Relaxed point defects in Bi3SbTe6 (R-3m)

Each is one defect in a periodic cell, named by the atoms that it adds and removes. Nearby atoms may have rearranged, and its site needn't be the most stable one. Unless it was free, the lattice is the bulk crystal's, which may come from another functional.

One interstitial H atom (Bi18HSb6Te36, charge +1), relaxed in r2SCAN+rVV10:
61
Lattice="-4.3683 -2.522 -10.4425 8.7365 5.044 -10.4425 0 -15.1321 0" pbc="T T T"
Te 4.379 -5.057 -20.835
Sb 4.374 -7.351 -19.012
Bi 4.371 -0.035 -18.825
Te 4.372 -10.033 -17.116
Te 2.265 -6.325 -17.143
Te 2.145 1.204 -17.116
Te 4.381 -2.529 -17.041
H 4.392 -11.267 -15.802
Te 0.026 -5.063 -14.26
Te 0.022 -12.69 -14.194
Te 2.264 -8.804 -14.184
Te 6.513 -8.807 -14.201
Te 4.386 -5.124 -14.2
Te 2.151 -1.259 -14.174
Te 6.614 -1.25 -14.178
Te 4.394 2.46 -14.199
Bi -2.146 -11.377 -12.502
Bi 2.212 -11.349 -12.471
Bi 6.572 -11.33 -12.465
Bi 0.032 -7.559 -12.463
Sb 4.405 -7.568 -12.468
Bi -2.115 -3.782 -12.48
Bi 2.197 -3.819 -12.493
Bi 6.599 -3.829 -12.508
Sb 0.034 -0.009 -12.467
Bi 4.395 -0.121 -12.368
Te -2.167 -13.88 -10.436
Te 0.022 -10.102 -10.434
Te 4.387 -10.095 -10.433
Te -2.164 -6.315 -10.438
Te 2.206 -6.319 -10.432
Te 6.578 -6.312 -10.43
Te 4.399 -2.554 -10.44
Te -4.351 -2.539 -10.433
Te 0.021 -2.535 -10.427
Te 2.197 1.25 -10.431
Te 6.572 1.246 -10.441
Bi 0 -12.634 -8.383
Bi 6.533 -8.882 -8.39
Bi -2.157 -8.791 -8.356
Bi 2.189 -8.844 -8.378
Sb 0.014 -5.062 -8.426
Bi -2.145 -1.302 -8.387
Bi 2.181 -1.269 -8.368
Bi 6.542 -1.23 -8.353
Sb 4.36 2.503 -8.42
Bi 4.375 -5.114 -8.347
Te -2.226 -11.361 -6.702
Te 2.257 -11.398 -6.68
Te 0.034 -7.501 -6.655
Te -2.109 -3.837 -6.683
Te 2.15 -3.828 -6.677
Te 4.373 0.071 -6.654
Te 4.382 -7.596 -6.603
Te 0.012 -0.019 -6.61
Te 0.037 -10.116 -3.824
Te 2.161 -6.291 -3.756
Te 0.017 -2.588 -3.76
Te 2.257 1.281 -3.752
Sb 0.037 -4.989 -2.102
Bi 0.038 -12.607 -2.03

One interstitial H atom (Bi18HSb6Te36, charge -1), loosely relaxed in r2SCAN+rVV10:
61
Lattice="-4.3683 -2.522 -10.4425 8.7365 5.044 -10.4425 0 -15.1321 0" pbc="T T T"
Sb 4.373 -7.607 -18.91
Bi 4.282 -0.014 -18.799
Te 4.363 -10.02 -17.157
Te 2.281 -6.334 -17.156
Te 4.409 -2.537 -17.068
Te 2.178 1.258 -17.053
Te -0.002 -12.638 -14.276
Te 2.16 -1.249 -14.272
Te 4.436 2.562 -14.306
Te 6.488 -8.784 -14.164
Te 2.254 -8.744 -14.207
Te 0.011 -5.084 -14.214
Te 4.38 -5.111 -14.177
Te 6.662 -1.239 -14.207
Sb 0.068 -15.091 -12.566
Bi 2.231 -11.357 -12.559
Bi 4.385 0.047 -12.558
Bi -2.171 -11.334 -12.505
Bi -0.003 -7.58 -12.454
Bi 2.206 -3.779 -12.502
Bi 6.538 -3.776 -12.453
Bi -2.158 -3.749 -12.501
Bi 6.551 3.784 -12.455
Sb 4.376 -7.621 -12.406
Te 2.099 -13.919 -10.776
Te 4.348 -10.11 -10.456
Te 6.522 1.256 -10.454
Te -2.132 -13.865 -10.441
Te -4.351 -10.086 -10.437
Te 0.042 -10.128 -10.427
Te -2.181 -6.286 -10.434
Te 2.195 -6.291 -10.437
Te 6.569 -6.312 -10.435
Te -4.367 -2.522 -10.439
Te 0.033 -2.477 -10.439
Te 4.354 -2.465 -10.425
Sb -0.033 -5.017 -8.468
Bi 6.5 -8.895 -8.356
Bi -2.163 -8.813 -8.438
Bi 2.2 -8.781 -8.4
Bi 4.391 -5.031 -8.439
Bi -2.206 -1.276 -8.426
Bi 6.6 -1.27 -8.401
Bi 0.019 -12.642 -8.291
Bi 2.167 -1.224 -8.287
Sb 3.942 2.273 -8.062
H 2.379 1.363 -8.018
Te -2.214 -11.389 -6.718
Te 0.02 -7.471 -6.714
Te -2.131 -3.824 -6.713
Te 2.134 -3.787 -6.718
Te 4.378 -7.521 -6.628
Te -0.081 -0.046 -6.564
Te 2.137 -11.201 -6.474
Te 4.475 -0.113 -6.47
Te -0.031 -10.059 -3.774
Te 2.153 1.244 -3.846
Te 2.133 -6.261 -3.737
Te 0.002 -2.601 -3.721
Bi 0.042 -12.604 -2.059
Sb -0.041 -5.011 -1.963

One interstitial H atom (Bi18HSb6Te36, atomic moments summing to 0.5 μB), relaxed in r2SCAN+rVV10:
61
Lattice="-4.3683 -2.522 -10.4425 8.7365 5.044 -10.4425 0 -15.1321 0" pbc="T T T"
Sb 4.382 -7.427 -18.976
Bi 4.377 -0.025 -18.836
Te 4.37 -10.027 -17.072
Te 2.275 -6.336 -17.137
Te 4.383 -2.529 -17.051
Te 2.149 1.202 -17.122
H 4.381 -11.335 -15.821
Te 0.03 -5.056 -14.253
Te 0.028 -12.683 -14.196
Te 2.267 -8.823 -14.191
Te 6.511 -8.795 -14.193
Te 4.381 -5.122 -14.194
Te 2.152 -1.247 -14.16
Te 6.613 -1.244 -14.176
Te 4.403 2.409 -14.19
Bi 2.224 -11.372 -12.475
Bi -2.159 -11.35 -12.505
Bi 0.036 -7.561 -12.48
Sb 4.408 -7.567 -12.459
Bi -2.148 -3.791 -12.497
Bi 2.197 -3.81 -12.477
Bi 6.605 -3.806 -12.507
Sb 0.025 0.001 -12.46
Bi 6.604 3.781 -12.481
Bi 4.394 -0.088 -12.371
Te -2.174 -13.856 -10.451
Te 0.023 -10.107 -10.443
Te 4.392 -10.106 -10.42
Te -2.156 -6.3 -10.445
Te 2.198 -6.321 -10.428
Te 6.565 -6.324 -10.437
Te 4.388 -2.579 -10.396
Te -4.349 -2.521 -10.438
Te 0.014 -2.523 -10.424
Te 2.2 1.239 -10.417
Te 6.581 1.261 -10.429
Bi -0.001 -12.64 -8.384
Bi 2.198 -8.851 -8.384
Bi 6.531 -8.864 -8.379
Bi -2.174 -8.805 -8.383
Sb 0.013 -5.057 -8.418
Bi 4.379 -5.089 -8.36
Bi -2.154 -1.268 -8.374
Bi 2.177 -1.281 -8.37
Bi 6.555 -1.257 -8.364
Sb 4.372 2.497 -8.422
Te -2.24 -11.375 -6.717
Te 2.258 -11.4 -6.683
Te 0.016 -7.512 -6.672
Te -2.107 -3.811 -6.684
Te 2.149 -3.837 -6.663
Te 4.384 0.047 -6.658
Te 4.375 -7.603 -6.599
Te 0.012 -0.007 -6.596
Te 0.026 -10.093 -3.834
Te 2.155 -6.261 -3.771
Te 0.027 -2.549 -3.778
Te 2.262 1.301 -3.745
Bi 0.033 -12.594 -2.03
Sb 0.037 -5.064 -2.031
Te 0.025 -7.511 -0.044

Sn in place of one Sb atom (Bi36Sb11SnTe72, charge -1), relaxed in r2SCAN+rVV10:
120
Lattice="-4.3683 -12.6101 10.4425 -13.1048 2.522 10.4425 -13.1048 -2.522 -10.4425" pbc="T T T"
Te -13.105 -2.524 -10.429
Te -15.356 -3.823 -6.685
Te -13.096 -2.519 -3.817
Te -15.344 -6.269 -3.748
Te -17.466 -2.587 -3.743
Te -8.725 -2.584 -3.739
Bi -15.305 -8.832 -2.044
Sb -17.459 -5.04 -1.99
Bi -13.106 -5.033 -2.039
Sb -8.756 -5.043 -1.988
Bi -19.667 -1.275 -2.035
Bi -15.276 -1.273 -2.037
Bi -10.935 -1.273 -2.033
Bi -6.548 -1.279 -2.034
Te -19.662 -11.352 0.008
Te -15.292 -11.351 0.002
Te -21.843 -7.566 0.012
Te -17.478 -7.572 -0.005
Te -13.105 -7.568 -0.001
Te -24.028 -3.786 0.011
Te -19.662 -3.786 -0.002
Te -15.316 -3.8 -0.036
Te -10.899 -3.8 -0.029
Te -6.551 -3.787 0.011
Te -21.843 -0.001 0.005
Te -8.741 -0.007 0.026
Te -4.367 -0.002 0.014
Bi -15.271 -13.86 2.049
Sb -17.464 -10.079 2.024
Bi -19.632 -6.29 2.046
Sb -21.83 -2.519 2.025
Sn -13.095 -2.516 2.041
Sb -4.367 -2.52 2.024
Bi -19.665 -13.86 2.052
Bi -21.835 -10.096 2.056
Bi -13.097 -10.095 2.051
Bi -24.034 -6.297 2.053
Bi -15.272 -6.283 2.075
Bi -10.926 -6.284 2.075
Bi -6.574 -6.295 2.051
Bi -26.206 -2.537 2.052
Bi -17.447 -2.516 2.078
Bi -8.757 -2.515 2.085
Te -21.847 -12.614 3.831
Te -17.479 -12.551 3.757
Te -13.108 -12.61 3.824
Te -24.091 -8.868 3.761
Te -19.599 -8.857 3.756
Te -15.355 -8.866 3.753
Te -10.872 -8.869 3.756
Te -6.627 -8.87 3.758
Te -26.214 -5.05 3.833
Te -21.838 -4.986 3.756
Te -17.471 -5.045 3.83
Te -13.116 -5.045 3.794
Te -8.754 -5.049 3.838
Te -4.386 -4.99 3.758
Te -23.972 -1.296 3.756
Te -19.721 -1.298 3.754
Te -15.289 -1.272 3.796
Te -10.936 -1.271 3.81
Te -6.5 -1.303 3.761
Te -21.83 -7.563 6.623
Te -13.102 -7.582 6.64
Te -4.367 -7.565 6.626
Te -17.479 0.009 6.638
Te -8.718 0.01 6.638
Te -24.071 -11.31 6.697
Te -19.585 -11.306 6.698
Te -15.34 -11.311 6.702
Te -10.863 -11.317 6.703
Te -6.606 -11.317 6.7
Te -26.197 -7.626 6.696
Te -17.463 -7.617 6.688
Te -8.74 -7.634 6.698
Te -19.695 -3.75 6.683
Te -10.978 -3.752 6.691
Te -6.505 -3.756 6.683
Te -23.949 -3.742 6.697
Te -15.225 -3.75 6.693
Te -13.098 -0.06 6.69
Sb -26.213 -10.093 8.428
Bi -21.836 -10.078 8.4
Bi -13.117 -10.081 8.409
Sb -8.75 -10.094 8.426
Bi -4.376 -10.079 8.405
Bi -24.008 -6.31 8.398
Bi -19.666 -6.313 8.399
Bi -15.298 -6.332 8.398
Bi -10.94 -6.317 8.401
Bi -6.544 -6.299 8.398
Bi -17.497 -2.523 8.396
Sb -13.119 -2.536 8.417
Bi -8.726 -2.519 8.396
Bi -15.309 1.242 8.404
Bi -10.913 1.243 8.406
Sb -17.481 -10.112 8.454
Te -17.474 -12.586 10.418
Te -24.026 -8.828 10.443
Te -19.656 -8.824 10.447
Te -21.84 -5.046 10.443
Te -21.834 -12.605 10.453
Te -15.291 -8.826 10.454
Te -10.918 -8.827 10.456
Te -17.473 -5.044 10.455
Te -13.103 -5.039 10.451
Te -15.285 -1.263 10.452
Bi -19.644 -11.366 12.516
Bi -15.294 -11.371 12.523
Bi -24.03 -11.338 12.493
Bi -10.906 -11.341 12.496
Sb -21.836 -7.561 12.463
Bi -17.476 -7.589 12.495
Sb -13.104 -7.566 12.466
Bi -15.276 -3.775 12.495
Te -21.852 -10.025 14.197
Te -13.113 -10.024 14.2
Te -15.243 -6.349 14.2
Te -17.481 -10.101 14.281
Te -15.224 -8.794 17.143

Sn in place of one Sb atom (Bi36Sb11SnTe72, charge +1), relaxed in r2SCAN+rVV10:
120
Lattice="-4.3683 -12.6101 10.4425 -13.1048 2.522 10.4425 -13.1048 -2.522 -10.4425" pbc="T T T"
Te -13.102 -2.52 -10.432
Te -15.354 -3.823 -6.68
Te -15.335 -6.268 -3.755
Te -17.473 -2.58 -3.767
Te -8.717 -2.58 -3.764
Te -13.096 -2.518 -3.839
Sb -8.724 -5.058 -2.06
Bi -13.104 -5.037 -2.063
Bi -19.682 -1.271 -2.054
Bi -15.285 -1.268 -2.072
Bi -10.927 -1.268 -2.078
Bi -15.301 -8.841 -2.041
Sb -17.499 -5.059 -2.05
Bi -6.538 -1.273 -2.029
Te -19.652 -11.347 0.013
Te -15.287 -11.346 0.001
Te -21.833 -7.564 0.015
Te -17.462 -7.557 0.006
Te -13.099 -7.558 0
Te -8.743 -7.558 0.02
Te -24.023 -3.784 0.007
Te -19.649 -3.78 0.002
Te -6.563 -3.789 0.011
Te -15.227 -3.748 0.046
Te -10.974 -3.743 0.033
Te -13.103 -0.073 0.023
Te -21.84 -0.001 -0.002
Te -17.481 -0.01 -0.016
Te -4.368 0.003 0.012
Sn -13.107 -2.525 1.908
Bi -15.267 -13.856 2.043
Sb -17.465 -10.086 2.025
Bi -13.096 -10.095 2.033
Bi -19.643 -6.297 2.047
Sb -21.836 -2.516 2.024
Bi -17.494 -2.534 2.05
Sb -4.355 -2.518 2.033
Bi -19.658 -13.861 2.061
Bi -21.832 -10.095 2.062
Bi -24.024 -6.294 2.06
Bi -15.304 -6.314 2.053
Bi -10.892 -6.303 2.05
Bi -6.55 -6.293 2.07
Bi -26.199 -2.526 2.062
Bi -8.71 -2.533 2.056
Te -13.108 -4.915 3.673
Te -15.183 -1.335 3.67
Te -11.05 -1.339 3.675
Te -21.843 -12.613 3.834
Te -13.098 -12.606 3.809
Te -17.468 -12.549 3.756
Te -24.093 -8.868 3.763
Te -19.602 -8.86 3.757
Te -15.341 -8.866 3.754
Te -10.865 -8.855 3.752
Te -6.614 -8.865 3.772
Te -17.481 -5.051 3.824
Te -26.208 -5.046 3.832
Te -21.848 -4.984 3.761
Te -8.737 -5.042 3.834
Te -4.368 -4.982 3.77
Te -23.968 -1.29 3.755
Te -19.72 -1.29 3.754
Te -6.502 -1.296 3.767
Te -21.835 -7.563 6.63
Te -4.363 -7.564 6.627
Te -13.095 -7.541 6.648
Te -17.448 -0.016 6.639
Te -8.758 -0.01 6.612
Te -24.078 -11.316 6.685
Te -19.588 -11.308 6.685
Te -15.323 -11.302 6.678
Te -10.856 -11.312 6.704
Te -6.608 -11.32 6.696
Te -26.199 -7.625 6.692
Te -17.47 -7.624 6.71
Te -8.726 -7.622 6.704
Te -19.708 -3.755 6.702
Te -15.232 -3.752 6.713
Te -10.972 -3.751 6.708
Te -23.959 -3.748 6.68
Te -6.471 -3.742 6.704
Te -13.108 -0.069 6.706
Sb -26.221 -10.098 8.416
Bi -21.848 -10.084 8.398
Sb -17.467 -10.078 8.394
Bi -13.102 -10.078 8.417
Sb -8.746 -10.101 8.431
Bi -4.377 -10.086 8.395
Bi -24.023 -6.318 8.4
Bi -19.68 -6.321 8.416
Bi -15.266 -6.306 8.43
Bi -10.93 -6.314 8.42
Bi -6.544 -6.335 8.412
Bi -17.46 -2.51 8.423
Sb -13.114 -2.529 8.438
Bi -8.76 -2.509 8.405
Bi -15.301 1.249 8.413
Bi -10.925 1.248 8.393
Te -13.095 -12.607 10.431
Te -24.016 -8.822 10.444
Te -19.656 -8.845 10.454
Te -15.299 -8.837 10.454
Te -10.918 -8.828 10.459
Te -17.482 -5.053 10.469
Te -13.105 -5.049 10.461
Te -15.288 -1.263 10.458
Bi -24.033 -11.341 12.469
Bi -19.642 -11.328 12.49
Bi -15.285 -11.327 12.503
Bi -10.899 -11.336 12.497
Sb -21.824 -7.555 12.465
Bi -17.462 -7.568 12.514
Sb -13.094 -7.557 12.479
Bi -15.269 -3.773 12.508
Te -21.842 -10.035 14.184
Te -13.113 -10.038 14.215
Te -15.234 -6.34 14.215
Te -17.479 -10.097 14.27
Te -15.228 -8.789 17.133

Sn in place of one Sb atom (Bi36Sb11SnTe72, atomic moments summing to 0.6 μB), relaxed in r2SCAN+rVV10:
120
Lattice="-4.3683 -12.6101 10.4425 -13.1048 2.522 10.4425 -13.1048 -2.522 -10.4425" pbc="T T T"
Te -13.104 -2.521 -10.433
Te -15.365 -3.828 -6.686
Te -17.461 -2.579 -3.753
Te -13.091 -2.512 -3.818
Te -15.334 -6.262 -3.748
Te -8.721 -2.577 -3.746
Bi -15.296 -8.832 -2.044
Sb -17.464 -5.038 -2.014
Bi -13.099 -5.03 -2.044
Sb -8.738 -5.037 -2.011
Bi -19.667 -1.269 -2.044
Bi -15.277 -1.265 -2.047
Bi -10.929 -1.266 -2.044
Bi -6.542 -1.269 -2.031
Te -19.657 -11.348 0.008
Te -15.29 -11.348 0.001
Te -21.838 -7.564 0.01
Te -17.471 -7.564 -0.002
Te -13.104 -7.564 -0.001
Te -8.74 -7.562 0.009
Te -24.025 -3.784 0.006
Te -19.655 -3.782 -0.002
Te -15.277 -3.776 0.002
Te -10.933 -3.772 0.004
Te -6.557 -3.787 0.011
Te -21.841 0 0.001
Te -17.474 -0.001 -0.001
Te -13.105 -0.015 0.001
Te -8.736 -0.001 0.009
Te -4.369 0.002 0.013
Bi -15.279 -13.862 2.048
Sb -17.473 -10.087 2.024
Bi -13.105 -10.097 2.044
Bi -19.643 -6.294 2.046
Sb -21.841 -2.525 2.024
Sn -13.115 -2.526 2.007
Sb -4.374 -2.526 2.027
Bi -19.669 -13.864 2.054
Bi -21.84 -10.1 2.057
Bi -24.037 -6.298 2.054
Bi -15.295 -6.302 2.056
Bi -10.915 -6.298 2.053
Bi -6.566 -6.297 2.057
Bi -26.209 -2.536 2.055
Bi -17.478 -2.529 2.058
Bi -8.738 -2.528 2.065
Te -13.115 -4.987 3.736
Te -15.25 -1.302 3.738
Te -10.997 -1.306 3.743
Te -21.854 -12.62 3.831
Te -17.486 -12.552 3.757
Te -13.113 -12.614 3.818
Te -24.102 -8.872 3.756
Te -19.608 -8.862 3.757
Te -15.358 -8.868 3.755
Te -10.872 -8.865 3.753
Te -6.628 -8.87 3.764
Te -26.224 -5.054 3.83
Te -17.482 -5.051 3.824
Te -8.752 -5.052 3.831
Te -21.853 -4.988 3.758
Te -4.381 -4.989 3.763
Te -23.975 -1.299 3.756
Te -19.731 -1.3 3.754
Te -6.507 -1.301 3.763
Te -21.826 -7.556 6.626
Te -13.093 -7.556 6.643
Te -4.355 -7.557 6.625
Te -17.462 0.007 6.641
Te -8.73 0.01 6.622
Te -24.07 -11.309 6.691
Te -19.576 -11.3 6.694
Te -15.331 -11.304 6.695
Te -10.852 -11.308 6.703
Te -6.603 -11.314 6.695
Te -26.195 -7.622 6.688
Te -17.461 -7.619 6.703
Te -8.727 -7.622 6.7
Te -23.945 -3.736 6.693
Te -19.701 -3.743 6.698
Te -15.221 -3.743 6.701
Te -10.969 -3.748 6.697
Te -6.476 -3.739 6.697
Te -13.097 -0.058 6.697
Sb -26.206 -10.085 8.423
Bi -21.837 -10.077 8.398
Sb -17.466 -10.094 8.434
Bi -13.105 -10.077 8.41
Sb -8.737 -10.089 8.429
Bi -4.371 -10.076 8.399
Bi -24.013 -6.309 8.397
Bi -19.667 -6.311 8.404
Bi -15.279 -6.312 8.41
Bi -10.931 -6.312 8.412
Bi -6.539 -6.31 8.401
Bi -17.475 -2.511 8.407
Sb -13.106 -2.524 8.427
Bi -8.736 -2.509 8.398
Bi -15.301 1.252 8.409
Bi -10.913 1.253 8.399
Te -24.022 -8.825 10.444
Te -19.657 -8.832 10.45
Te -15.294 -8.831 10.454
Te -10.919 -8.828 10.456
Te -17.479 -5.047 10.457
Te -13.104 -5.042 10.454
Te -15.288 -1.262 10.453
Bi -24.037 -11.343 12.485
Bi -19.65 -11.347 12.499
Bi -15.297 -11.347 12.508
Bi -10.911 -11.342 12.495
Sb -21.841 -7.564 12.464
Bi -17.475 -7.58 12.501
Sb -13.112 -7.568 12.469
Bi -15.281 -3.777 12.496
Te -21.851 -10.03 14.193
Te -13.118 -10.032 14.206
Te -15.245 -6.344 14.205
Te -17.488 -10.1 14.274
Te -15.217 -8.783 17.139

Pb in place of one Bi atom (Bi35PbSb12Te72, charge -1), relaxed in r2SCAN+rVV10:
120
Lattice="-4.3683 -12.6101 10.4425 -13.1048 2.522 10.4425 -13.1048 -2.522 -10.4425" pbc="T T T"
Te -15.363 -3.886 -6.653
Te -8.742 -2.595 -3.75
Te -13.104 -2.522 -3.823
Te -15.341 -6.292 -3.735
Te -17.463 -2.583 -3.749
Bi -15.287 -1.28 -2.05
Bi -15.313 -8.843 -2.031
Sb -17.492 -5.068 -2.017
Bi -13.111 -5.039 -2.05
Sb -8.743 -5.041 -2.018
Bi -19.69 -1.282 -2.046
Bi -10.923 -1.277 -2.04
Bi -6.53 -1.261 -2.026
Te -15.296 -11.356 0.026
Te -21.842 -7.565 0.005
Te -17.474 -7.56 0.006
Te -13.102 -7.565 0.009
Te -8.743 -7.573 0.007
Te -19.659 -3.784 0.008
Te -15.283 -3.778 0.007
Te -10.922 -3.784 0.01
Te -6.567 -3.795 -0.011
Te -21.84 -0.007 0.009
Te -17.469 -0.002 0.005
Te -13.107 -0.003 0.009
Te -8.742 -0.004 0.001
Te -4.393 -0.014 -0.033
Bi -24.033 -6.298 2.047
Bi -19.646 -6.31 2.044
Bi -15.3 -6.3 2.047
Bi -6.56 -6.294 2.049
Sb -21.848 -2.517 2.023
Bi -17.472 -2.534 2.05
Sb -13.098 -2.516 2.027
Pb -19.663 -13.862 2.08
Bi -15.298 -13.844 2.077
Bi -21.839 -10.129 2.084
Sb -17.46 -10.119 2.058
Bi -13.1 -10.099 2.053
Bi -10.904 -6.294 2.052
Bi -26.23 -2.524 2.074
Bi -8.722 -2.525 2.05
Sb -4.337 -2.51 2.058
Te -13.106 -12.619 3.824
Te -17.43 -12.518 3.804
Te -24.098 -8.861 3.756
Te -19.608 -8.871 3.768
Te -15.349 -8.86 3.758
Te -10.871 -8.864 3.761
Te -6.617 -8.863 3.761
Te -26.216 -5.058 3.823
Te -17.482 -5.052 3.821
Te -21.854 -4.992 3.755
Te -13.112 -4.985 3.756
Te -8.737 -5.042 3.825
Te -4.38 -4.997 3.755
Te -23.99 -1.297 3.764
Te -19.728 -1.305 3.755
Te -15.24 -1.302 3.763
Te -10.976 -1.299 3.76
Te -6.493 -1.297 3.767
Te -21.897 -12.587 3.875
Te -21.84 -7.569 6.627
Te -13.098 -7.565 6.633
Te -4.366 -7.568 6.636
Te -17.472 -0.002 6.628
Te -8.722 -0.004 6.618
Te -24.09 -11.303 6.703
Te -19.592 -11.314 6.688
Te -15.321 -11.307 6.705
Te -10.861 -11.313 6.695
Te -6.605 -11.316 6.7
Te -26.211 -7.632 6.704
Te -17.468 -7.628 6.7
Te -8.732 -7.621 6.695
Te -23.972 -3.755 6.688
Te -19.711 -3.752 6.692
Te -10.971 -3.752 6.694
Te -15.226 -3.749 6.694
Te -6.482 -3.742 6.696
Te -13.092 -0.064 6.695
Sb -26.218 -10.105 8.433
Bi -21.849 -10.088 8.398
Sb -17.476 -10.102 8.426
Bi -13.102 -10.086 8.411
Sb -8.74 -10.097 8.438
Bi -4.377 -10.087 8.413
Bi -24.024 -6.316 8.397
Bi -19.678 -6.318 8.407
Bi -15.28 -6.316 8.404
Bi -10.931 -6.318 8.407
Bi -6.551 -6.336 8.421
Bi -17.482 -2.512 8.399
Sb -13.108 -2.526 8.424
Bi -8.74 -2.517 8.4
Bi -15.304 1.252 8.414
Bi -10.926 1.25 8.42
Te -15.294 -8.83 10.449
Te -6.556 -8.809 10.419
Te -17.478 -5.049 10.446
Te -13.107 -5.047 10.445
Te -15.29 -1.267 10.444
Te -10.92 -1.268 10.443
Te -13.083 2.501 10.414
Te -24.021 -8.828 10.453
Te -19.658 -8.831 10.454
Te -10.913 -8.826 10.456
Bi -24.035 -11.344 12.491
Bi -19.643 -11.345 12.492
Bi -15.294 -11.344 12.493
Bi -10.879 -11.324 12.526
Sb -21.834 -7.56 12.469
Bi -17.47 -7.576 12.498
Sb -13.095 -7.563 12.468
Bi -15.271 -3.775 12.493
Te -21.849 -10.03 14.198
Te -13.116 -10.031 14.198
Te -15.238 -6.345 14.201
Te -17.476 -10.093 14.268
Te -15.22 -8.796 17.146

Pb in place of one Bi atom (Bi35PbSb12Te72, atomic moments summing to 0.6 μB), relaxed in r2SCAN+rVV10:
120
Lattice="-4.3683 -12.6101 10.4425 -13.1048 2.522 10.4425 -13.1048 -2.522 -10.4425" pbc="T T T"
Te -15.359 -3.872 -6.662
Te -8.739 -2.59 -3.75
Te -13.104 -2.525 -3.816
Te -15.344 -6.276 -3.73
Te -17.473 -2.591 -3.742
Bi -15.316 -8.846 -2.028
Sb -17.494 -5.065 -2.013
Bi -13.111 -5.038 -2.037
Sb -8.743 -5.042 -2.021
Bi -19.693 -1.286 -2.04
Bi -15.288 -1.279 -2.046
Bi -10.924 -1.277 -2.042
Bi -6.537 -1.264 -2.025
Te -15.29 -11.351 0.013
Te -17.482 -7.572 0.012
Te -13.102 -7.565 0.014
Te -8.737 -7.565 0.011
Te -24.029 -3.784 0.01
Te -19.664 -3.79 0.019
Te -15.288 -3.782 0.009
Te -10.914 -3.78 0.012
Te -6.55 -3.781 0.004
Te -21.841 -0.008 0.016
Te -17.471 -0.004 0.009
Te -13.106 -0.004 0.007
Te -8.738 -0.001 0.004
Bi -24.022 -6.295 2.043
Sb -21.836 -2.514 2.032
Sb -13.091 -2.512 2.031
Sb -4.345 -2.511 2.043
Pb -19.642 -13.857 2.093
Bi -15.277 -13.846 2.076
Bi -21.833 -10.119 2.078
Sb -17.454 -10.096 2.061
Bi -13.094 -10.095 2.055
Bi -19.64 -6.298 2.054
Bi -15.292 -6.291 2.052
Bi -10.903 -6.293 2.055
Bi -6.558 -6.292 2.054
Bi -26.213 -2.523 2.065
Bi -17.464 -2.527 2.056
Bi -8.726 -2.526 2.055
Te -24.09 -8.864 3.747
Te -13.1 -12.614 3.831
Te -17.418 -12.514 3.807
Te -19.605 -8.871 3.768
Te -15.35 -8.859 3.763
Te -10.869 -8.861 3.763
Te -6.61 -8.857 3.761
Te -26.206 -5.046 3.813
Te -21.847 -4.988 3.763
Te -17.477 -5.048 3.825
Te -13.109 -4.985 3.76
Te -8.737 -5.041 3.828
Te -4.37 -4.974 3.751
Te -23.981 -1.291 3.767
Te -19.719 -1.299 3.762
Te -15.232 -1.298 3.762
Te -10.977 -1.296 3.761
Te -6.489 -1.297 3.765
Te -21.882 -12.597 3.861
Te -21.846 -7.572 6.636
Te -13.106 -7.569 6.626
Te -4.367 -7.556 6.632
Te -17.476 0.003 6.631
Te -8.722 -0.009 6.616
Te -24.089 -11.322 6.708
Te -19.601 -11.318 6.687
Te -15.34 -11.318 6.69
Te -10.867 -11.319 6.692
Te -6.611 -11.317 6.697
Te -26.213 -7.633 6.71
Te -17.473 -7.628 6.698
Te -8.741 -7.622 6.69
Te -23.963 -3.752 6.706
Te -19.712 -3.751 6.692
Te -10.973 -3.753 6.691
Te -15.228 -3.748 6.694
Te -6.484 -3.735 6.693
Te -13.1 -0.063 6.696
Sb -26.221 -10.106 8.437
Bi -21.852 -10.091 8.405
Sb -17.488 -10.104 8.419
Bi -13.108 -10.087 8.399
Sb -8.747 -10.1 8.429
Bi -4.38 -10.088 8.405
Bi -24.027 -6.322 8.411
Bi -19.68 -6.317 8.407
Bi -15.287 -6.319 8.4
Bi -10.936 -6.318 8.399
Bi -6.555 -6.333 8.414
Bi -17.483 -2.511 8.399
Sb -13.111 -2.528 8.418
Bi -8.741 -2.514 8.393
Bi -15.31 1.251 8.412
Bi -10.927 1.253 8.415
Te -8.745 -12.606 10.417
Te -15.29 -8.828 10.445
Te -10.922 -8.832 10.447
Te -6.562 -8.817 10.41
Te -8.746 -5.052 10.45
Te -17.475 -5.045 10.446
Te -13.106 -5.045 10.446
Te -15.29 -1.262 10.444
Te -13.078 2.51 10.409
Te -24.023 -8.828 10.458
Te -19.654 -8.828 10.453
Bi -24.026 -11.341 12.498
Bi -19.638 -11.341 12.491
Bi -15.289 -11.342 12.49
Bi -10.881 -11.327 12.516
Sb -21.827 -7.556 12.474
Bi -17.462 -7.572 12.496
Sb -13.094 -7.563 12.451
Bi -15.263 -3.769 12.48
Te -21.843 -10.026 14.201
Te -13.105 -10.029 14.191
Te -15.223 -6.334 14.191
Te -17.469 -10.09 14.264
Te -15.219 -8.796 17.143
